Relaxed point defects in SrHfN2 (R-3m)

Each is one defect in a periodic cell, named by the atoms that it adds and removes. Nearby atoms may have rearranged, and its site needn't be the most stable one. Unless it was free, the lattice is the bulk crystal's, which may come from another functional.

One N vacancy (Hf16N31Sr16, charge +2, atomic moments summing to 0.4 μB), loosely relaxed in r2SCAN:
63
Lattice="6.682 -3.8579 -5.9039 0 7.7157 -5.9039 6.682 3.8579 5.9039" pbc="T T T"
Sr 6.683 3.859 -11.755
N 5.034 4.805 -9.962
N 8.329 4.806 -9.961
N 6.685 1.967 -9.95
Hf 3.356 5.776 -8.858
Sr 6.684 1.889 -5.863
Sr 4.991 4.841 -5.867
Sr 8.38 4.841 -5.869
N 6.686 -0.01 -4.158
N 3.346 5.794 -4.153
N 10.022 5.792 -4.151
N 3.342 -0.003 -4.106
N 10.031 -0.005 -4.106
N 1.662 2.892 -4.111
N 5.008 2.888 -4.147
N 8.357 2.888 -4.147
N 11.703 2.892 -4.111
N 6.686 5.804 -4.135
N 5.007 8.683 -4.109
N 8.359 8.684 -4.108
Hf 1.829 6.657 -3.051
Hf 11.538 6.655 -3.051
Hf 6.688 -1.741 -3.043
Hf 4.967 1.001 -2.951
Hf 8.399 1.004 -2.95
Hf 0.006 3.861 -2.954
Hf 5.061 6.763 -2.951
Hf 8.304 6.762 -2.951
Hf 3.339 9.637 -2.956
Hf 3.356 3.806 -2.944
Hf 6.686 3.85 -2.929
Hf 10.019 3.806 -2.943
N 5.044 -0.95 -1.802
N 8.32 -0.948 -1.803
N 3.361 1.939 -1.797
N 6.685 1.943 -1.81
N 10.007 1.939 -1.796
N 1.702 4.838 -1.804
N 5.02 4.814 -1.813
N 8.342 4.815 -1.813
N 11.661 4.836 -1.804
N 3.335 7.69 -1.791
N 6.684 7.704 -1.794
N 10.036 7.693 -1.789
Sr 3.345 0.018 -0.025
Sr 6.683 0.026 -0.014
Sr 10.02 0.017 -0.025
Sr 1.694 2.887 -0.027
Sr 5.026 2.899 0.015
Sr 8.345 2.9 0.017
Sr 11.677 2.886 -0.027
Sr 3.361 5.778 -0.012
Sr 6.683 5.773 0.011
Sr 10.005 5.78 -0.013
Sr 5.027 8.665 -0.033
Sr 8.341 8.665 -0.033
N 6.684 3.861 1.803
Hf 5.031 4.81 2.95
Hf 8.335 4.808 2.948
Hf 6.688 1.946 2.953
N 5.011 2.893 4.126
N 8.351 2.894 4.126
N 6.685 5.793 4.129
